Relaxed surfaces of Sc2As (P4/nmm)

Miller indices refer to the conventional cell with roughly a = 4.0 Å, c = 7.2 Å. A slab's termination, or an adsorbate's site, needn't be the most stable one. Unless it was free, the lattice is the bulk crystal's, which may come from another functional.

A (001) slab (4 As and 8 Sc atoms, net moment 2 μB), relaxed in r2SCAN:
12
Lattice="3.9913 0 0 0 3.9913 0 0 0 27.6909" pbc="T T F"
Sc 1.996 0 7.587
As 0 1.996 7.975
Sc 0 0 10.098
Sc 1.996 1.996 10.098
As 1.996 0 12.177
Sc 0 1.996 12.766
Sc 1.996 0 14.925
As 0 1.996 15.514
Sc 0 0 17.592
Sc 1.996 1.996 17.592
As 1.996 0 19.716
Sc 0 1.996 20.104

A (001) slab with Sc12 beyond the crystal's formula (4 As and 20 Sc atoms, net moment 5.7 μB), relaxed in r2SCAN:
24
Lattice="5.6446 0 0 0 5.6446 0 0 0 29.8739" pbc="T T F"
Sc 0.941 1.608 7.049
Sc 3.763 4.036 7.049
Sc 3.763 1.101 8.718
Sc 0.941 4.543 8.718
Sc 0.941 1.695 10.173
Sc 3.763 3.95 10.173
Sc 3.763 1.333 12.187
Sc 0.941 4.312 12.187
As 0.941 1.417 12.939
As 3.763 4.227 12.939
Sc 2.352 0 14.947
Sc 5.174 0 14.947
Sc 2.352 2.822 14.927
Sc 5.174 2.822 14.927
As 3.763 1.405 16.935
As 0.941 4.239 16.935
Sc 0.941 1.49 17.687
Sc 3.763 4.155 17.687
Sc 3.763 1.127 19.701
Sc 0.941 4.517 19.701
Sc 0.941 1.721 21.156
Sc 3.763 3.924 21.156
Sc 3.763 1.214 22.825
Sc 0.941 4.431 22.825

A (001) slab with As beyond the crystal's formula (4 As and 6 Sc atoms, net moment 0.8 μB), relaxed in r2SCAN:
10
Lattice="3.9913 0 0 0 3.9913 0 0 0 25.7133" pbc="T T F"
As 1.996 0 7.578
Sc 0 1.996 7.907
Sc 1.996 0 10.216
As 0 1.996 10.736
Sc 0 0 12.857
Sc 1.996 1.996 12.857
As 1.996 0 14.977
Sc 0 1.996 15.498
Sc 1.996 0 17.806
As 0 1.996 18.135
